Relaxed point defects in LiCd2Al5Te10 (P1)

Each is one defect in a periodic cell, named by the atoms that it adds and removes. Nearby atoms may have rearranged, and its site needn't be the most stable one. Unless it was free, the lattice is the bulk crystal's, which may come from another functional.

Li in place of one Te atom (Al20Cd8Li5Te39, charge -2, atomic moments summing to 0.4 μB), relaxed in r2SCAN+rVV10:
72
Lattice="6.0684 10.1281 -0.0001 -8.4328 5.0524 9.8353 8.4379 -5.057 9.842" pbc="T T T"
Li 6.032 10.092 0.083
Te 3.164 6.84 1.795
Te 0.151 1.717 2.148
Al 2.859 1.952 2.756
Al -1.656 1.047 3.905
Te 3.514 -0.35 4.011
Te 6.265 4.973 3.983
Cd 1.569 6.03 3.955
Te 5.119 8.795 4.822
Al 8.678 5.004 4.948
Te 2.365 3.539 4.963
Al -2.731 5.072 4.953
Te -1.551 2.901 5.818
Al 4.723 4.15 5.928
Cd 7.698 9.038 5.941
Te 1.215 8.024 5.989
Te 0.19 11.837 6.73
Te 5.51 1.752 6.777
Al 3.69 8.061 6.893
Te -2.821 6.748 6.993
Te 8.658 6.607 7.055
Al 11.131 7.015 7.85
Cd 8.101 2.028 7.872
Cd -3.36 2.229 7.873
Te 4.729 5.898 7.873
Al -0.34 7.067 7.89
Te 1.582 0.951 7.955
Te 0.474 4.762 8.762
Te 11.994 4.774 8.806
Al -1.327 11.191 8.802
Te 9.292 -0.323 8.906
Al 4.064 1.112 8.87
Te 3.663 9.845 8.897
Li -4.719 6.795 9.64
Te 5.035 -1.215 9.719
Li 3.011 4.997 9.792
Te -0.655 8.837 9.79
Al -4.908 9.793 9.827
Al 0.033 0.086 9.886
Te 7.999 4.003 9.923
Te -3.506 4.079 10.024
Te 6.845 7.825 10.707
Al 10.498 4.014 10.808
Li 1.864 8.975 10.804
Li 7.564 -1.126 10.853
Te 3.959 2.674 10.942
Al -0.972 4.245 10.871
Te -1.414 12.773 10.877
Cd -3.317 8.265 11.621
Te 0.072 1.948 11.73
Al 6.387 3.086 11.77
Te 2.989 6.771 11.908
Cd 9.428 8.059 11.868
Al 0.943 13.169 11.866
Te 7.269 0.813 12.818
Te -1.132 5.912 12.843
Al 5.416 7.129 12.811
Te 1.822 10.842 12.784
Te 10.376 5.627 12.929
Te 6.53 4.903 13.682
Te 3.26 -0.027 13.845
Cd -1.62 1.09 13.818
Al 1.268 6.079 13.79
Te 2.117 3.724 14.653
Te 5.358 8.759 14.882
Cd 4.703 4.188 15.746
Te 1.474 7.913 15.672
Al 1.746 -0.974 15.782
Te -1.808 3.039 15.852
Al 0.673 3.051 16.751
Te 1.63 0.804 17.711
Te 4.665 6.206 17.693

Cd in place of one Te atom (Al20Cd9Li4Te39, charge +2), relaxed in r2SCAN+rVV10:
72
Lattice="6.0684 10.1281 -0.0001 -8.4328 5.0524 9.8353 8.4379 -5.057 9.842" pbc="T T T"
Te 3.197 6.689 1.808
Te -0.071 1.713 2.067
Al 2.019 1.81 3.527
Te 3.519 -0.212 3.942
Cd 1.436 6.15 3.913
Te 6.227 5.064 4.023
Al 4.3 11.108 3.986
Te 5.165 8.769 4.81
Al 8.716 5.09 4.953
Te 2.276 3.737 5.174
Te -1.591 2.874 5.82
Al 4.775 4.073 6.015
Te 1.239 8.076 5.982
Cd 7.714 9.074 6.02
Te 5.535 1.681 6.773
Te 0.14 11.836 6.757
Te -2.781 6.765 6.932
Al 3.718 8.034 6.886
Te 8.638 6.639 7.064
Cd 8.104 2.141 7.848
Al -0.299 6.997 7.812
Cd -3.401 2.198 7.874
Te 4.771 5.878 7.877
Al 11.125 6.983 7.872
Te 1.594 0.986 7.966
Te 0.491 4.745 8.769
Te 11.996 4.716 8.762
Al -1.39 11.282 8.825
Te 9.15 -0.335 8.859
Al 4.071 1.09 8.895
Te 3.705 9.849 8.854
Cd -4.548 7.185 9.421
Te -0.461 8.915 9.638
Te 4.999 -1.257 9.728
Al -5.208 9.827 9.741
Li 3.039 4.987 9.799
Li -2.414 15.066 9.837
Al 0.056 0.052 9.874
Te 8.026 4.002 9.943
Te -3.548 4.175 9.968
Te 6.822 7.791 10.696
Al 10.534 3.92 10.762
Al -0.998 4.139 10.795
Li 2.021 9.073 10.832
Li 7.456 -1.005 10.865
Te 3.947 2.668 10.943
Te -1.495 12.77 10.952
Te 0.069 1.912 11.718
Al -5.17 3.102 11.786
Al 6.357 3.117 11.763
Te 2.968 6.787 11.894
Cd 9.391 7.999 11.86
Cd -1.636 8.134 12.021
Te 7.207 0.836 12.825
Al 5.404 7.141 12.815
Te 1.817 10.956 12.777
Te 10.364 5.541 12.882
Te -1.122 5.612 12.988
Te 6.551 4.928 13.669
Te 3.216 -0.058 13.812
Cd -1.588 1.037 13.819
Al 1.36 6.066 13.82
Te 2.128 3.689 14.635
Al 5.644 -0.039 14.76
Te 5.327 8.727 14.922
Te 1.466 7.956 15.64
Cd 4.719 4.191 15.656
Al 1.731 -0.986 15.76
Te -1.847 2.98 15.843
Al 0.634 3.022 16.693
Te 1.633 0.816 17.71
Te 4.593 6.088 17.74

Cd in place of one Te atom (Al20Cd9Li4Te39, charge -4), loosely relaxed in r2SCAN+rVV10:
72
Lattice="6.0684 10.1281 -0.0001 -8.4328 5.0524 9.8353 8.4379 -5.057 9.842" pbc="T T T"
Li 5.992 10.096 0.107
Te 3.083 6.956 1.793
Te 0.014 1.748 2.131
Al 2.838 2.511 2.377
Te 3.423 -0.08 3.816
Al 4.329 11.154 3.846
Te 6.334 4.997 4.045
Cd 1.615 6.098 3.966
Te 5.111 8.809 4.827
Te 2.323 3.622 5.013
Al 8.703 5.024 5.038
Te -1.583 2.857 5.778
Cd 7.793 9.084 5.777
Al 4.694 4.168 5.909
Te 1.226 8.043 6.024
Te 5.483 1.761 6.75
Te 0.119 11.819 6.722
Te -2.784 6.699 6.946
Al 3.713 8.029 6.887
Te 8.677 6.683 7.081
Cd -3.39 2.12 7.792
Te 1.573 0.932 7.919
Cd 8.072 1.959 7.885
Te 4.763 5.883 7.884
Al 11.146 7.03 7.863
Al -0.331 7.054 7.9
Al 4.042 1.122 8.833
Te 0.468 4.731 8.758
Te 11.938 4.78 8.831
Al -1.37 11.178 8.829
Te 9.276 -0.338 8.903
Te 3.694 9.798 8.889
Te 5.005 -1.186 9.716
Li 3.006 4.969 9.746
Cd -4.626 6.821 9.679
Te -0.464 8.873 9.764
Al 0.054 0.058 9.859
Te 7.941 4.012 9.889
Te -3.447 3.881 9.986
Al -4.988 9.414 10.314
Te 6.84 7.8 10.702
Li 7.52 -1.123 10.789
Te 3.943 2.667 10.92
Al 10.421 4.087 10.858
Al -0.958 4.16 10.865
Li 1.964 9.053 10.875
Te -1.412 12.779 10.885
Te 0.101 1.877 11.748
Cd -2.885 8.104 11.664
Al 6.376 3.06 11.75
Cd 3.337 -1.996 11.878
Al -5.142 3.114 11.894
Te 2.943 6.742 11.869
Te 7.299 0.8 12.762
Al 5.372 7.076 12.772
Te 1.793 10.901 12.848
Te -1.113 5.792 12.884
Te 10.246 5.699 12.966
Te 6.456 4.859 13.682
Cd -1.629 1.045 13.833
Al 1.288 6.057 13.815
Te 3.255 0.012 13.863
Al 5.749 0.003 14.741
Te 2.136 3.717 14.685
Te 5.294 8.673 14.848
Te 1.475 7.891 15.701
Al 7.748 9.117 15.723
Te -1.83 3.034 15.827
Cd 4.695 4.203 15.862
Al 0.642 3.052 16.767
Te 1.525 0.727 17.633
Te 4.603 6.044 17.915

Cd in place of one Te atom (Al20Cd9Li4Te39, charge -3, atomic moments summing to 0.4 μB), loosely relaxed in r2SCAN+rVV10:
72
Lattice="6.0684 10.1281 -0.0001 -8.4328 5.0524 9.8353 8.4379 -5.057 9.842" pbc="T T T"
Li 5.993 10.103 0.085
Te 3.08 6.876 1.821
Te 0.058 1.79 2.097
Al 2.795 2.604 2.523
Te 3.44 -0.01 3.759
Al -1.674 1.018 3.839
Te 6.303 4.981 4
Cd 1.562 6.138 4.01
Te 5.152 8.795 4.798
Al 8.689 5.046 4.973
Te 2.294 3.655 5.062
Cd 1.753 -0.994 5.752
Te -1.578 2.843 5.778
Al 4.706 4.175 5.914
Te 1.242 8.089 6.054
Te 5.489 1.76 6.741
Te 0.072 11.794 6.774
Te -2.728 6.714 6.899
Al 3.746 8.049 6.875
Te 8.674 6.706 7.019
Cd -3.409 2.11 7.782
Te 1.582 0.935 7.921
Cd 8.07 2.05 7.854
Te 4.784 5.899 7.875
Al 11.139 7.004 7.855
Al -0.298 7.058 7.924
Al 4.051 1.118 8.836
Te 0.499 4.729 8.754
Te 11.951 4.745 8.803
Te 9.185 -0.319 8.869
Te 3.709 9.805 8.884
Al -1.404 11.135 8.895
Cd -4.47 6.912 9.519
Te 4.983 -1.211 9.707
Li 3.035 4.99 9.76
Te -0.526 8.821 9.842
Al 0.071 0.046 9.861
Te -3.445 3.932 9.948
Te 7.962 4.027 9.911
Al -5.255 9.357 10.322
Te 6.845 7.789 10.712
Li 7.472 -1.097 10.797
Al 10.455 4.032 10.835
Al -0.942 4.145 10.845
Te 3.946 2.666 10.922
Li 1.958 9.063 10.854
Te -1.429 12.798 10.901
Te 0.105 1.869 11.741
Al 6.37 3.073 11.76
Cd -2.925 7.948 11.777
Al -5.142 3.157 11.85
Te 2.961 6.765 11.871
Cd 9.412 8.087 11.887
Te 7.286 0.806 12.77
Al 5.384 7.094 12.796
Te 1.794 10.945 12.805
Te -1.099 5.726 12.904
Te 10.325 5.656 12.943
Te 6.474 4.875 13.691
Cd -1.629 1.029 13.823
Al 1.306 6.06 13.8
Te 3.243 -0.03 13.879
Al 5.736 -0.028 14.731
Te 2.151 3.72 14.679
Te 5.284 8.671 14.894
Te 1.465 7.922 15.662
Te -1.835 3.009 15.822
Al 7.742 9.106 15.766
Cd 4.702 4.221 15.851
Al 0.641 3.042 16.741
Te 1.565 0.753 17.66
Te 4.545 5.92 18.029

Al in place of one Te atom (Al21Cd8Li4Te39, charge +1), relaxed in r2SCAN+rVV10:
72
Lattice="6.0684 10.1281 -0.0001 -8.4328 5.0524 9.8353 8.4379 -5.057 9.842" pbc="T T T"
Al 3.112 5.156 0.063
Al -0.06 0.622 1.767
Te 3.197 6.957 1.96
Al 2.201 1.922 2.507
Te 3.45 -0.065 3.835
Al 4.352 10.946 3.792
Te 6.294 5.043 4.048
Cd 1.5 6.099 4.08
Te 2.236 3.501 4.761
Al -2.642 5.025 4.931
Al 8.731 5.075 5.028
Te 5.17 8.703 4.961
Te -1.506 2.775 5.666
Al 4.628 4.027 5.836
Cd 1.728 -0.974 5.94
Te 1.242 8.08 6.064
Te 5.497 1.692 6.747
Te 0.112 11.897 6.824
Te -2.826 6.659 7.004
Al 3.718 7.958 6.985
Te 8.739 6.686 7.114
Cd -3.289 2.129 7.773
Te 4.691 5.712 7.828
Cd 8.048 2.109 7.854
Al -0.382 7.101 7.883
Al 5.128 -2.981 7.951
Te 1.588 1.028 7.962
Te 0.468 4.831 8.778
Te 9.128 -0.344 8.926
Al 4.049 1.198 8.892
Te 3.729 9.803 8.907
Al -1.37 11.414 8.95
Te 12.337 5.271 9.499
Te -0.423 9.056 9.744
Te 4.98 -1.116 9.792
Li 2.99 4.987 9.819
Al 0.082 0.058 9.884
Te -3.475 3.998 9.916
Te 8.069 4.043 9.914
Te -4.502 7.809 10.514
Te 6.843 7.768 10.673
Al -0.995 4.13 10.805
Li 7.479 -1.205 10.916
Li 2.04 9.092 10.892
Te 4.006 2.731 10.973
Al 10.455 4.119 11.017
Te -1.495 13.081 11.089
Te 0.147 1.924 11.731
Al 6.439 3.09 11.765
Al -5.052 3.157 11.836
Te 2.946 6.774 11.916
Cd 9.378 8.04 11.918
Cd -2.058 8.114 11.904
Te 7.329 0.794 12.779
Al 5.4 7.05 12.756
Te 1.788 10.958 12.831
Te -1.111 5.675 12.966
Te 10.209 5.634 13.141
Te 6.525 4.878 13.717
Te 3.349 0.029 13.8
Cd -1.616 1.144 13.771
Al 1.333 6.087 13.861
Te 2.133 3.72 14.704
Te 5.442 8.795 14.739
Al 1.834 -0.908 15.695
Cd 4.737 4.057 15.741
Te 1.511 7.957 15.73
Te -1.787 3.023 15.879
Al 0.7 2.935 16.761
Li 5.347 8.927 17.53
Te 1.534 0.669 17.73
Te 4.628 6.129 17.79

Al in place of one Te atom (Al21Cd8Li4Te39, charge +3), relaxed in r2SCAN+rVV10:
72
Lattice="6.0684 10.1281 -0.0001 -8.4328 5.0524 9.8353 8.4379 -5.057 9.842" pbc="T T T"
Al 3.11 5.124 0.107
Al 0.56 0.465 0.539
Te 3.255 6.923 2.005
Al 2.193 1.834 2.513
Te 3.439 -0.106 3.83
Te 6.291 5.088 4.014
Cd 1.464 6.072 4.053
Al 3.973 11.017 4.527
Te 2.188 3.46 4.731
Te 5.22 8.798 4.837
Al -2.69 5.117 5.009
Al 8.714 5.133 5.024
Al 4.615 4.02 5.78
Te -1.468 2.936 5.921
Cd 1.783 -0.949 5.999
Te 1.254 8.093 6.006
Te 5.485 1.7 6.737
Te 0.162 11.863 6.792
Al 3.728 7.961 6.895
Te -2.778 6.709 7.081
Te 8.737 6.689 7.143
Te 4.72 5.738 7.745
Al -0.308 7.106 7.89
Al 5.137 -2.97 7.957
Te 1.601 1.043 7.987
Cd -3.338 2.114 7.951
Cd 7.961 2.154 7.954
Te 0.548 4.846 8.792
Al 4.069 1.211 8.902
Te 3.755 9.758 8.869
Al -1.321 11.332 8.879
Te 9.093 -0.29 9.024
Te 12.387 5.125 9.286
Te 5.01 -1.113 9.806
Li 3.077 5.024 9.815
Te -0.386 9.023 9.755
Al 0.086 0.06 9.893
Te -3.437 4.048 9.966
Te 8.144 4.079 9.991
Te -4.49 7.796 10.586
Te 6.84 7.774 10.7
Al -0.929 4.153 10.811
Li 2.079 9.066 10.883
Li 7.474 -1.266 11.001
Te 4.04 2.744 10.987
Al 10.586 4.069 10.99
Te -1.404 13.01 10.953
Te 0.179 1.929 11.733
Al -4.982 3.097 11.847
Al 6.464 3.107 11.805
Cd 3.254 -1.863 11.919
Cd -2.012 8.11 11.92
Te 2.992 6.78 11.954
Te 7.279 0.776 12.818
Al 5.433 7.067 12.815
Te 1.843 10.922 12.851
Te -1.101 5.67 12.981
Te 10.286 5.781 12.989
Cd -1.559 1.187 13.787
Te 6.58 4.893 13.754
Al 1.347 6.066 13.84
Te 3.275 0.062 13.972
Te 2.131 3.726 14.733
Te 5.431 8.825 14.811
Cd 4.755 4.029 15.714
Te 1.351 7.935 15.726
Al 1.754 -0.954 15.862
Te -1.768 3.044 15.906
Al 0.692 3.079 16.82
Li 3.791 8.42 16.956
Te 1.771 0.87 17.802
Te 4.654 5.992 17.823

Al in place of one Te atom (Al21Cd8Li4Te39, charge +5), loosely relaxed in r2SCAN+rVV10:
72
Lattice="6.0684 10.1281 -0.0001 -8.4328 5.0524 9.8353 8.4379 -5.057 9.842" pbc="T T T"
Te 3.246 6.926 1.952
Al 3.005 2.049 3.374
Te 6.223 5.096 4.001
Cd 1.436 6.179 3.984
Te 3.559 -0.317 4.125
Al 3.884 10.994 4.452
Te 5.142 8.783 4.818
Al 8.644 5.102 5.046
Te 2.265 3.701 5.149
Te -1.513 2.916 5.853
Al 4.766 4.151 6.022
Te 1.202 8.106 6.025
Cd 7.653 9.129 6.156
Te 0.101 11.849 6.735
Te 5.484 1.743 6.788
Al 3.684 7.975 6.918
Te -2.899 6.681 7.108
Te 8.626 6.657 7.138
Cd 2.686 12.115 7.782
Te 4.823 5.891 7.911
Al -0.406 7.148 7.879
Al 11.103 7.061 7.931
Te 1.513 1.098 7.995
Cd 7.967 2.148 7.986
Te 0.549 4.902 8.725
Al 3.993 1.211 8.906
Te 3.714 9.76 8.888
Al -1.312 11.469 8.908
Te 9.036 -0.344 8.987
Te 12.212 5.119 9.266
Al -5.532 5.248 9.609
Te 4.909 -1.128 9.711
Te -0.45 9.092 9.737
Li 3.078 5.013 9.814
Al 0.055 0.056 9.9
Al 11.432 0.106 9.902
Te -3.354 3.798 10.041
Te 8.004 4.06 10.001
Te 6.82 7.785 10.694
Al -0.746 4.238 10.828
Te -4.711 7.647 10.77
Li 2.018 9.06 10.849
Te -1.189 13.486 10.765
Li 7.289 -1.199 10.922
Al 10.472 4.08 10.888
Te 3.941 2.719 11.001
Te 0.094 1.925 11.741
Al 6.367 3.076 11.812
Cd 3.269 -1.928 11.861
Te 2.938 6.792 11.901
Cd -1.869 8.109 11.934
Al -4.992 2.994 12.01
Te 7.248 0.763 12.835
Al 5.379 7.043 12.763
Te 1.812 10.819 12.891
Te -1.106 5.66 12.998
Te 10.175 5.724 12.974
Te 6.516 4.876 13.74
Te 3.26 0.084 13.83
Cd -1.588 1.145 13.835
Al 1.366 6.104 13.835
Te 2.147 3.742 14.652
Al 5.675 0.043 14.831
Te 5.364 8.751 14.776
Al 1.754 -1.003 15.63
Cd 4.731 4.055 15.725
Te 1.319 7.926 15.736
Te -1.843 3.034 15.89
Al 0.652 3.182 16.678
Li 3.724 8.446 17.016
Te 1.251 0.749 17.558
Te 4.65 5.979 17.879

Al in place of one Te atom (Al21Cd8Li4Te39, charge -3), loosely relaxed in r2SCAN+rVV10:
72
Lattice="6.0684 10.1281 -0.0001 -8.4328 5.0524 9.8353 8.4379 -5.057 9.842" pbc="T T T"
Li 6.038 10.11 0.056
Te 3.125 6.896 1.834
Te -0.015 1.751 2.108
Al 2.738 2.318 2.452
Te 3.45 -0.108 3.844
Al -1.708 1.031 3.901
Te 6.309 4.973 3.986
Cd 1.563 6.085 3.985
Te 5.13 8.795 4.819
Te 2.339 3.577 4.931
Al -2.696 5.069 4.945
Al 8.7 5.026 4.97
Cd 1.709 -1.01 5.814
Te -1.573 2.863 5.815
Al 4.707 4.131 5.88
Te 1.22 8.038 6.026
Te 0.125 11.835 6.742
Te 5.5 1.739 6.751
Al 3.713 8.021 6.878
Te -2.807 6.686 7.012
Te 8.659 6.678 7.025
Cd -3.386 2.127 7.841
Te 4.754 5.854 7.843
Al 11.129 7.01 7.848
Te 1.578 0.947 7.936
Cd 8.075 2.032 7.876
Al -0.341 7.051 7.912
Al 4.052 1.116 8.844
Te 0.491 4.745 8.775
Te 11.963 4.765 8.804
Te 9.219 -0.309 8.901
Te 3.712 9.784 8.881
Al -1.352 11.192 8.851
Te 4.983 -1.215 9.706
Li 3.028 4.981 9.767
Te -0.447 8.888 9.774
Al 0.063 0.047 9.874
Te 7.97 4.021 9.924
Te -3.458 3.963 9.968
Al -4.64 7.073 9.979
Al -5.084 9.567 10.168
Te 6.844 7.787 10.72
Li 7.479 -1.097 10.808
Al 10.468 4.042 10.825
Te 3.957 2.666 10.925
Al -0.966 4.155 10.856
Li 1.992 9.05 10.868
Te -1.409 12.802 10.898
Cd -2.827 8.091 11.649
Te 0.106 1.88 11.745
Al 6.378 3.074 11.777
Al -5.117 3.126 11.856
Te 2.966 6.751 11.89
Cd 9.415 8.09 11.893
Te 7.281 0.805 12.789
Al 5.389 7.086 12.811
Te 1.82 10.922 12.819
Te 10.317 5.648 12.946
Te -1.11 5.771 12.895
Te 6.469 4.862 13.716
Cd -1.607 1.046 13.838
Al 1.294 6.057 13.812
Te 3.267 -0.018 13.866
Te 2.144 3.723 14.695
Te 5.308 8.689 14.887
Te 1.468 7.912 15.681
Al 1.695 -0.979 15.763
Te -1.806 3.013 15.85
Cd 4.704 4.164 15.881
Al 0.673 3.028 16.779
Te 1.662 0.772 17.682
Te 4.602 6.048 17.927

Al in place of one Te atom (Al21Cd8Li4Te39, charge +2, atomic moments summing to 0.4 μB), relaxed in r2SCAN+rVV10:
72
Lattice="6.0684 10.1281 -0.0001 -8.4328 5.0524 9.8353 8.4379 -5.057 9.842" pbc="T T T"
Al 3.035 5.092 0.155
Al 0.5 0.419 0.458
Te 3.237 6.92 2.02
Al 1.785 1.807 2.681
Te 3.329 -0.05 3.83
Al -1.329 1.179 3.984
Te 6.277 5.069 4.01
Cd 1.449 6.086 4.088
Te 5.295 8.855 4.826
Te 2.155 3.511 4.885
Al -2.677 5.098 5.011
Al 8.701 5.121 5.013
Al 4.603 4.064 5.814
Te -1.471 2.967 5.929
Cd 1.78 -1.015 6.025
Te 1.242 8.143 6.003
Te 5.487 1.735 6.758
Al 3.748 8.079 6.834
Te 0.134 11.849 6.805
Te -2.778 6.719 7.072
Te 8.76 6.65 7.153
Te 4.717 5.84 7.724
Al 5.156 -2.971 7.948
Cd -3.329 2.126 7.876
Al -0.3 7.103 7.878
Te 1.614 1.015 7.999
Cd 7.969 2.154 7.987
Te 0.558 4.858 8.825
Al 4.077 1.196 8.916
Te 3.749 9.789 8.88
Al -1.348 11.301 8.89
Te 9.028 -0.322 9.041
Te 12.382 5.085 9.222
Te 5.024 -1.13 9.811
Li 3.104 5.053 9.795
Te -0.471 8.975 9.792
Al 0.089 0.055 9.902
Te -3.455 4.04 9.955
Te 8.186 4.087 10.027
Te 6.865 7.774 10.713
Al -0.954 4.148 10.81
Te -4.74 7.762 10.768
Li 2.029 9.084 10.865
Te 4.055 2.765 10.978
Al 10.629 4.123 11.048
Te -1.434 12.988 10.952
Li 7.472 -1.439 11.103
Te 0.175 1.931 11.736
Al 6.483 3.1 11.805
Al -5.019 3.144 11.85
Te 2.985 6.797 11.946
Cd -2.173 8.062 11.93
Cd 9.384 8.122 11.95
Te 7.278 0.763 12.804
Al 5.436 7.06 12.802
Te 1.818 10.952 12.843
Te -1.126 5.658 12.982
Te 10.642 5.826 13.049
Te 6.636 4.91 13.736
Cd -1.577 1.17 13.775
Al 1.331 6.058 13.822
Te 3.285 0.027 13.933
Te 2.15 3.736 14.734
Te 5.422 8.809 14.803
Cd 4.797 4.043 15.696
Te 1.333 7.918 15.715
Al 1.762 -0.967 15.826
Te -1.765 3.043 15.884
Al 0.696 3.075 16.811
Li 3.785 8.348 16.936
Te 1.786 0.857 17.757
Te 4.613 5.934 17.869

Al in place of one Te atom (Al21Cd8Li4Te39, charge +4, atomic moments summing to 0.4 μB), loosely relaxed in r2SCAN+rVV10:
72
Lattice="6.0684 10.1281 -0.0001 -8.4328 5.0524 9.8353 8.4379 -5.057 9.842" pbc="T T T"
Al 3.079 5.214 0.073
Te 3.231 6.992 1.96
Al 2.829 1.859 2.858
Te 6.261 5.131 4.012
Cd 1.464 6.073 3.97
Te 3.61 -0.313 4.054
Al 3.881 11.02 4.472
Te 2.256 3.488 4.833
Te 5.152 8.812 4.818
Al -2.734 5.114 4.982
Al 8.666 5.093 5.073
Te -1.511 2.931 5.883
Al 4.675 4.076 5.874
Te 1.206 8.056 5.969
Cd 1.641 -0.952 6.079
Te 5.476 1.728 6.767
Te 0.13 11.84 6.759
Al 3.674 7.985 6.893
Te -2.871 6.684 7.086
Te 8.627 6.692 7.129
Te 4.698 5.803 7.808
Al -0.386 7.123 7.848
Cd -3.394 2.099 7.862
Al 11.103 7.072 7.936
Te 1.533 1.108 7.976
Cd 7.951 2.125 8.002
Te 0.479 4.871 8.769
Al 4.005 1.22 8.897
Te 3.718 9.796 8.861
Al -1.296 11.42 8.921
Te 9.089 -0.329 9.044
Te 12.199 5.113 9.252
Te 4.913 -1.119 9.722
Te -0.339 9.071 9.69
Li 3.021 4.984 9.813
Al 0.051 0.091 9.882
Te 7.98 4.079 9.987
Te -3.53 3.936 10.073
Al -5.912 5.379 10.167
Te -4.357 7.861 10.583
Te 6.804 7.808 10.676
Al -0.909 4.26 10.843
Li 7.304 -1.208 10.922
Al 10.45 4.109 10.883
Li 2.098 9.022 10.858
Te -1.322 13.232 10.915
Te 3.939 2.71 11.007
Te 0.06 1.972 11.719
Al 6.366 3.084 11.809
Cd 3.243 -1.882 11.871
Te 2.967 6.749 11.939
Cd -1.756 8.191 11.939
Al 1.048 13.037 12.034
Te 7.251 0.766 12.81
Al 5.411 7.063 12.784
Te 1.861 10.756 12.919
Te -1.108 5.71 13.023
Te 10.186 5.767 12.964
Te 6.531 4.878 13.743
Te 3.262 0.086 13.887
Cd -1.552 1.17 13.858
Al 1.365 6.074 13.865
Te 2.122 3.714 14.717
Te 5.432 8.788 14.795
Cd 4.733 4.047 15.724
Al 1.804 -0.979 15.752
Te 1.326 7.907 15.769
Te -1.819 3.048 15.921
Al 0.665 3.125 16.785
Li 3.756 8.46 16.971
Te 1.305 0.732 17.713
Te 4.68 6.019 17.833

Al in place of one Te atom (Al21Cd8Li4Te39, charge -2, atomic moments summing to 0.3 μB), relaxed in r2SCAN+rVV10:
72
Lattice="6.0684 10.1281 -0.0001 -8.4328 5.0524 9.8353 8.4379 -5.057 9.842" pbc="T T T"
Te 3.145 6.881 1.797
Te -0.131 1.686 2.118
Al 2.464 2.012 2.749
Te 3.441 -0.222 3.923
Te 6.296 4.919 3.928
Cd 1.535 6.055 3.928
Al 4.29 11.127 3.973
Te 5.114 8.758 4.801
Al 8.688 5.027 4.935
Te 2.284 3.572 4.976
Al -2.71 5.067 4.974
Te -1.584 2.858 5.844
Al 4.702 4.097 5.845
Cd 7.71 9.067 5.894
Te 1.225 8.017 5.972
Te 5.487 1.717 6.726
Te 0.149 11.865 6.746
Al 3.698 8.006 6.868
Te 8.643 6.633 7.028
Te -2.797 6.682 7.045
Cd 8.047 2.133 7.807
Te 4.749 5.832 7.803
Al 11.118 6.996 7.843
Te 1.578 0.946 7.935
Cd -3.393 2.185 7.914
Al -0.318 7.039 7.867
Te 9.118 -0.251 8.842
Al 4.055 1.102 8.842
Te 0.499 4.753 8.785
Te 11.973 4.761 8.801
Al -1.33 11.21 8.836
Te 3.712 9.793 8.855
Te 4.983 -1.231 9.705
Te -0.365 8.913 9.707
Li 3.045 4.979 9.763
Al -5.214 9.904 9.815
Li -2.369 15.143 9.838
Al 0.058 0.03 9.862
Te 7.971 4.021 9.924
Te -3.487 4.075 9.991
Al -4.703 7.537 10.466
Te 6.847 7.775 10.707
Li 7.476 -1.09 10.833
Al 10.47 4.046 10.809
Al -0.976 4.14 10.844
Te 3.956 2.66 10.917
Li 2.05 9.045 10.862
Te -1.429 12.79 10.899
Cd -2.44 7.905 11.638
Te 0.097 1.874 11.718
Al -5.119 3.098 11.823
Al 6.371 3.073 11.771
Te 2.997 6.748 11.894
Cd 9.405 8.096 11.9
Te 7.253 0.799 12.802
Al 5.419 7.102 12.823
Te 1.826 10.915 12.795
Te 10.286 5.63 12.943
Te -1.064 5.671 12.966
Te 6.495 4.863 13.703
Cd -1.601 1.049 13.815
Al 1.353 6.047 13.821
Te 3.272 -0.011 13.874
Te 2.164 3.699 14.688
Te 5.348 8.729 14.889
Te 1.492 7.934 15.657
Al 1.721 -0.921 15.819
Cd 4.74 4.097 15.818
Te -1.799 2.984 15.857
Al 0.687 3.006 16.764
Te 1.769 0.845 17.754
Te 4.648 6.126 17.755
